Relaxed structures: Fm-3m Cs2PtCl6(111) on P4/ncc Sr3SiO5(101)

2 cells of Cs2PtCl6(111) on 1 of Sr3SiO5(101), with [10-1] along [010]; the film is strained by +3.0% and −3.9% in the plane and +0.5% along its normal. The learned potential PET-MAD placed the film on the substrate, for up to three pairs of terminations. DFT then relaxed up to 6 Å on each side of the interface, with the rest of the substrate held and the rest of the film rigid, and the same atoms of each slab alone.

The interface (48 Cl, 16 Cs, 70 O, 8 Pt, 14 Si and 42 Sr atoms), relaxed in r2SCAN+rVV10:
198
Lattice="6.9025 0 0 0 12.8065 0 0 0 56" pbc="T T F"
O 0.039 10.204 6.905
O 4.913 7.38 6.989
O 1.435 1.945 7.097
Sr 4.877 10.963 7.389
Sr 1.24 4.508 7.636
O 2.392 6.673 7.65
O 6.032 0.419 7.682
Sr 0.262 8.153 7.758
O 6.032 3.084 7.897
Si 3.61 7.797 7.861
O 3.035 9.324 7.871
Si 0.074 1.722 7.969
Sr 3.732 1.694 8.106
Sr 1.332 11.625 8.064
Sr 4.837 5.219 8.37
O 3.433 12.399 9.072
O 2.819 3.827 9.316
O 0.006 5.536 9.427
O 4.115 7.47 9.405
O 0.599 1.483 9.516
O 5.654 10.284 9.706
Sr 2.15 6.468 10.431
O 0.731 8.526 10.373
Sr 5.641 12.787 10.426
O 4.463 2.217 10.645
Sr 3.366 9.832 10.588
O 0.984 11.162 10.719
Si 3.455 3.498 10.803
Si 6.835 9.906 10.757
Sr 6.849 3.432 10.902
Sr 2.138 0.495 11.165
O 4.251 4.858 11.206
Sr 5.6 7.003 11.205
O 2.375 3.058 11.95
O 3.451 7.875 12.105
O 6.178 9.651 12.246
O 4.176 12.027 12.268
O 0 0.997 12.409
O 1.076 5.813 12.564
Sr 4.731 1.924 13.335
O 6.178 3.948 13.34
Sr 1.28 8.327 13.335
O 2.375 10.541 13.636
Si 0 5.366 13.71
Sr 3.451 5.429 13.67
Si 3.451 11.769 13.71
O 5.826 6.595 13.785
Sr 0 11.706 13.751
O 2.726 0.381 14.081
Sr 1.28 2.405 14.086
Sr 4.731 8.808 14.086
O 4.527 11.322 14.857
O 3.451 3.332 15.012
O 0.725 5.108 15.153
O 2.726 7.484 15.175
O 0 9.26 15.316
O 5.826 1.27 15.471
Sr 5.623 3.784 16.242
Sr 2.172 10.187 16.242
O 0.725 12.211 16.247
O 4.527 5.997 16.543
Si 0 0.823 16.618
Sr 3.451 0.886 16.577
Si 3.451 7.226 16.618
O 1.076 2.051 16.692
Sr 0 7.163 16.658
Sr 2.172 4.265 16.993
O 4.176 8.644 16.988
Sr 5.623 10.668 16.993
O 2.375 6.779 17.764
O 3.451 11.595 17.919
O 6.178 0.565 18.06
O 4.176 2.941 18.082
O 0 4.717 18.223
O 1.076 9.534 18.378
Sr 4.731 5.644 19.149
Sr 1.28 12.048 19.149
O 6.178 7.668 19.154
O 2.375 1.454 19.45
Si 3.451 2.683 19.525
Si 0 9.086 19.525
Sr 3.451 9.15 19.484
Sr 0 2.62 19.565
O 5.826 10.315 19.599
O 2.726 4.101 19.895
Sr 1.28 6.125 19.9
Sr 4.731 12.528 19.9
O 4.527 2.236 20.671
O 3.451 7.052 20.826
O 6.891 0.239 20.981
O 0.725 8.828 20.967
O 2.726 11.204 20.989
O 5.794 4.913 21.41
Sr 2.177 1.062 21.999
O 0.857 3.197 22.084
Sr 5.618 7.511 22.07
Sr 3.36 4.576 22.364
Si 0.029 4.535 22.52
O 4.472 9.676 22.463
Si 3.44 10.946 22.454
Sr 6.86 11.016 22.517
O 1.006 5.847 22.606
Sr 5.618 1.62 22.775
Sr 2.206 8.056 22.805
O 4.261 12.325 22.781
O 4.072 6.554 23.644
O 2.315 10.602 23.584
O 0.647 0.454 23.678
O 3.442 2.385 23.899
O 6.345 4.178 24.022
O 0.002 8.433 24.195
Sr 1.392 2.763 24.987
Si 0.121 0.114 25.186
O 2.592 4.975 25.232
Si 3.564 6.311 25.175
Sr 4.84 9.268 25.186
O 6.357 11.431 25.183
Sr 0.33 6.348 25.258
Sr 3.747 12.692 25.379
O 5.903 1.294 25.473
O 2.688 7.651 25.525
Sr 4.692 3.49 25.723
Sr 1.403 9.888 25.803
O 1.432 0.354 26.104
O 4.89 6.052 26.081
O 3.54 10.67 26.526
Cl 2.511 3.295 28.19
Cl 5.786 9.679 28.379
Cl 3.955 0.344 28.515
Cl 0.46 6.807 28.513
Cl 5.777 3.235 28.554
Cl 2.144 9.713 28.591
Cs 0.445 0.059 28.707
Cs 3.86 6.699 28.681
Pt 3.979 2.332 29.789
Pt 0.441 8.733 29.89
Cl 2.261 1.503 31.12
Cl 3.923 4.285 31.125
Cl 5.48 1.407 31.305
Cl 5.633 7.783 31.292
Cl 0.404 10.623 31.257
Cs 0.452 4.621 31.4
Cl 2.029 7.796 31.356
Cs 3.875 10.921 31.367
Cs 3.841 2.411 34.287
Cs 0.39 8.814 34.287
Cl 0.389 2.662 34.425
Cl 2.031 5.542 34.41
Cl 5.657 5.549 34.408
Cl 3.84 9.066 34.425
Cl 5.482 11.945 34.41
Cl 2.206 11.952 34.408
Pt 0.39 4.579 35.767
Pt 3.841 10.982 35.767
Cl 3.845 0.088 37.115
Cl 2.026 3.605 37.124
Cl 5.652 3.613 37.123
Cl 0.394 6.491 37.115
Cl 2.201 10.016 37.123
Cl 5.477 10.008 37.124
Cs 0.388 0.335 37.25
Cs 3.839 6.738 37.25
Cs 0.39 4.545 40.176
Cs 3.841 10.949 40.176
Cl 2.031 1.273 40.299
Cl 5.657 1.28 40.297
Cl 3.84 4.797 40.314
Cl 2.206 7.683 40.297
Cl 5.482 7.677 40.299
Cl 0.389 11.2 40.314
Pt 0.39 0.31 41.656
Pt 3.841 6.713 41.656
Cl 0.394 2.222 43.004
Cl 2.201 5.748 43.012
Cl 5.477 5.739 43.013
Cl 3.845 8.626 43.004
Cl 2.026 12.143 43.013
Cl 5.652 12.151 43.012
Cs 3.839 2.469 43.139
Cs 0.388 8.872 43.139
Cs 0.387 0.327 46.058
Cs 3.839 6.731 46.058
Cl 3.837 0.609 46.249
Cl 2.193 3.477 46.208
Cl 5.482 3.475 46.215
Cl 0.386 7.012 46.249
Cl 2.03 9.878 46.215
Cl 5.644 9.881 46.208
Pt 3.836 2.53 47.584
Pt 0.385 8.934 47.584
Cl 2.184 1.583 48.94
Cl 5.48 1.58 48.946
Cl 3.833 4.458 48.91
Cl 2.028 7.983 48.946
Cl 5.636 7.987 48.94
Cl 0.382 10.861 48.91
Cs 0.383 4.717 48.988
Cs 3.834 11.12 48.988

The strained slab of Fm-3m Cs2PtCl6(111) alone (48 Cl, 16 Cs and 8 Pt atoms), relaxed in r2SCAN+rVV10:
72
Lattice="6.9025 0 0 0 12.8065 0 0 0 33.6" pbc="T T F"
Cs 0.374 0.165 6.548
Cs 3.825 6.568 6.546
Cl 3.824 0.432 6.628
Cl 2.178 3.305 6.594
Cl 5.469 3.305 6.595
Cl 0.373 6.837 6.626
Cl 2.02 9.708 6.596
Cl 5.631 9.71 6.593
Pt 3.823 2.358 7.949
Pt 0.373 8.762 7.948
Cl 2.178 1.412 9.321
Cl 5.469 1.412 9.321
Cl 3.823 4.28 9.286
Cl 2.017 7.814 9.321
Cl 5.629 7.815 9.319
Cl 0.373 10.683 9.286
Cs 0.372 4.56 9.45
Cs 3.824 10.962 9.45
Cs 3.826 2.419 12.377
Cs 0.374 8.822 12.377
Cl 0.373 2.671 12.514
Cl 2.015 5.55 12.499
Cl 5.641 5.557 12.497
Cl 3.824 9.074 12.514
Cl 2.19 11.96 12.497
Cl 5.467 11.954 12.499
Pt 0.374 4.587 13.856
Pt 3.826 10.99 13.856
Cl 3.829 0.096 15.204
Cl 2.01 3.613 15.213
Cl 5.636 3.622 15.212
Cl 0.378 6.5 15.204
Cl 2.185 10.025 15.212
Cl 5.461 10.017 15.213
Cs 0.372 0.343 15.339
Cs 3.823 6.746 15.339
Cs 0.374 4.554 18.266
Cs 3.826 10.957 18.266
Cl 2.015 1.282 18.389
Cl 5.641 1.288 18.386
Cl 3.824 4.805 18.403
Cl 2.19 7.692 18.386
Cl 5.467 7.685 18.389
Cl 0.373 11.208 18.403
Pt 0.374 0.318 19.745
Pt 3.826 6.721 19.745
Cl 0.378 2.231 21.093
Cl 5.461 5.748 21.102
Cl 2.185 5.756 21.101
Cl 3.829 8.634 21.093
Cl 2.01 12.151 21.102
Cl 5.636 12.159 21.101
Cs 3.823 2.477 21.229
Cs 0.372 8.88 21.229
Cs 0.371 0.336 24.147
Cs 3.823 6.739 24.147
Cl 3.822 0.618 24.338
Cl 2.177 3.486 24.297
Cl 5.466 3.483 24.304
Cl 0.37 7.021 24.338
Cl 2.014 9.886 24.304
Cl 5.628 9.889 24.297
Pt 3.82 2.539 25.674
Pt 0.369 8.942 25.674
Cl 2.169 1.592 27.03
Cl 5.464 1.589 27.035
Cl 3.817 4.466 26.999
Cl 2.013 7.992 27.035
Cl 5.62 7.995 27.03
Cl 0.366 10.87 26.999
Cs 0.367 4.725 27.078
Cs 3.818 11.128 27.078

The interface (48 Cl, 16 Cs, 70 O, 8 Pt, 14 Si and 42 Sr atoms), relaxed in r2SCAN+rVV10:
198
Lattice="6.9025 0 0 0 12.8065 0 0 0 56" pbc="T T F"
O 3.534 3.871 6.836
O 4.79 8.494 7.076
O 1.488 1.2 7.207
Sr 1.462 4.569 7.362
O 2.409 6.963 7.667
Sr 4.686 11.008 7.709
O 5.939 0.323 7.827
Sr 3.76 1.854 7.905
Si 3.482 8.158 7.999
Si 0.165 1.524 8.071
O 6.424 3.02 8.052
Sr 4.738 5.146 8.243
O 2.616 9.567 8.205
Sr 0.108 8.036 8.266
Sr 1.379 11.719 8.476
O 6.867 5.875 9.308
O 3.454 12.253 9.313
O 4.155 7.676 9.432
O 0.629 1.247 9.641
O 2.54 3.96 9.561
O 5.985 10.261 9.627
Sr 5.593 0.062 10.547
Sr 2.205 6.45 10.494
O 4.439 2.294 10.626
O 0.827 8.516 10.632
Sr 0.039 3.459 10.76
Si 3.406 3.544 10.878
Si 0.044 9.915 10.924
Sr 3.406 9.89 10.859
O 1.066 11.172 11.009
Sr 2.171 0.564 11.339
O 4.243 4.891 11.281
Sr 5.581 6.952 11.286
O 2.375 3.058 12.05
O 3.451 7.875 12.205
O 6.178 9.651 12.347
O 4.176 12.027 12.368
O 0 0.997 12.509
O 1.076 5.813 12.664
Sr 4.731 1.924 13.435
O 6.178 3.948 13.441
Sr 1.28 8.327 13.435
O 2.375 10.541 13.737
Si 0 5.366 13.811
Sr 3.451 5.429 13.77
Si 3.451 11.769 13.811
O 5.826 6.595 13.885
Sr 0 11.706 13.851
O 2.726 0.381 14.181
Sr 1.28 2.405 14.187
Sr 4.731 8.808 14.187
O 4.527 11.322 14.958
O 3.451 3.332 15.113
O 0.725 5.108 15.253
O 2.726 7.484 15.275
O 0 9.26 15.416
O 5.826 1.27 15.571
Sr 5.623 3.784 16.342
Sr 2.172 10.187 16.342
O 0.725 12.211 16.348
O 4.527 5.997 16.644
Si 0 0.823 16.718
Sr 3.451 0.886 16.677
Si 3.451 7.226 16.718
O 1.076 2.051 16.792
Sr 0 7.163 16.759
Sr 2.172 4.265 17.094
O 4.176 8.644 17.088
Sr 5.623 10.668 17.094
O 2.375 6.779 17.865
O 3.451 11.595 18.02
O 6.178 0.565 18.161
O 4.176 2.941 18.182
O 0 4.717 18.323
O 1.076 9.534 18.478
Sr 4.731 5.644 19.249
Sr 1.28 12.048 19.249
O 6.178 7.668 19.255
O 2.375 1.454 19.551
Si 3.451 2.683 19.625
Si 0 9.086 19.625
Sr 3.451 9.15 19.584
Sr 0 2.62 19.666
O 5.826 10.315 19.699
O 2.726 4.101 19.995
Sr 1.28 6.125 20.001
Sr 4.731 12.528 20.001
O 4.527 2.236 20.772
O 3.451 7.052 20.927
O 0.001 0.238 21.086
O 0.725 8.828 21.068
O 2.726 11.204 21.089
O 5.919 4.959 21.341
Sr 2.171 1.073 22.127
Sr 5.638 7.483 22.086
O 0.872 3.163 22.188
O 4.526 9.672 22.434
Si 3.502 10.935 22.523
Sr 6.846 10.976 22.524
Si 0.025 4.514 22.55
Sr 3.446 4.579 22.564
O 1.032 5.787 22.766
O 4.309 12.331 22.794
Sr 5.688 1.608 22.898
Sr 2.164 8.029 22.879
O 4.079 6.707 23.689
O 0.685 0.269 23.814
O 2.539 10.573 23.809
O 6.087 4.131 23.897
O 3.443 2.146 24.176
O 6.874 8.529 24.179
Sr 4.831 9.121 25.046
Si 3.581 6.441 25.225
O 6.053 11.334 25.186
Sr 1.325 2.877 25.29
O 2.845 4.987 25.269
Si 0.094 12.694 25.287
Sr 3.699 12.8 25.256
Sr 0.328 6.23 25.456
O 2.543 7.696 25.508
O 6.057 1.176 25.667
Sr 1.221 9.823 25.822
Sr 4.853 3.509 25.947
O 4.9 6.599 26.135
O 1.402 12.378 26.205
O 0.109 4.229 26.745
Cl 5.978 9.627 28.242
Cl 2.362 3.207 28.456
Cl 3.921 0.333 28.593
Cl 0.521 6.666 28.562
Cl 2.352 9.564 28.62
Cl 5.62 3.24 28.693
Cs 0.418 0.238 28.809
Cs 3.919 6.393 28.77
Pt 0.548 8.658 29.846
Pt 3.909 2.256 29.979
Cl 5.731 7.83 31.174
Cl 0.491 10.608 31.199
Cl 3.876 4.154 31.336
Cl 2.19 1.31 31.392
Cs 0.449 4.442 31.445
Cl 2.046 7.728 31.36
Cl 5.489 1.323 31.452
Cs 3.922 10.961 31.476
Cs 3.859 2.339 34.362
Cs 0.408 8.742 34.362
Cl 0.406 2.591 34.499
Cl 2.049 5.47 34.484
Cl 5.675 5.477 34.482
Cl 3.858 8.994 34.499
Cl 2.223 11.88 34.482
Cl 5.5 11.873 34.484
Pt 0.408 4.507 35.841
Pt 3.859 10.91 35.841
Cl 3.863 0.016 37.189
Cl 2.043 3.533 37.198
Cl 5.67 3.541 37.197
Cl 0.411 6.419 37.189
Cl 2.219 9.945 37.197
Cl 5.494 9.936 37.198
Cs 0.406 0.263 37.324
Cs 3.857 6.666 37.324
Cs 0.408 4.473 40.251
Cs 3.859 10.877 40.251
Cl 2.049 1.201 40.374
Cl 5.675 1.208 40.371
Cl 3.858 4.725 40.388
Cl 2.223 7.612 40.371
Cl 5.5 7.605 40.374
Cl 0.406 11.128 40.388
Pt 0.408 0.238 41.73
Pt 3.859 6.641 41.73
Cl 0.411 2.151 43.078
Cl 2.219 5.676 43.086
Cl 5.494 5.668 43.088
Cl 3.863 8.554 43.078
Cl 2.043 12.071 43.088
Cl 5.67 12.079 43.086
Cs 3.857 2.397 43.214
Cs 0.406 8.8 43.214
Cs 0.405 0.255 46.132
Cs 3.856 6.659 46.132
Cl 3.855 0.537 46.323
Cl 2.211 3.405 46.282
Cl 5.499 3.403 46.289
Cl 0.404 6.941 46.323
Cl 2.048 9.806 46.289
Cl 5.662 9.809 46.282
Pt 3.853 2.459 47.659
Pt 0.402 8.862 47.659
Cl 2.202 1.511 49.015
Cl 5.497 1.508 49.02
Cl 3.851 4.386 48.984
Cl 2.046 7.912 49.02
Cl 5.653 7.915 49.015
Cl 0.4 10.79 48.984
Cs 0.401 4.645 49.063
Cs 3.852 11.048 49.063
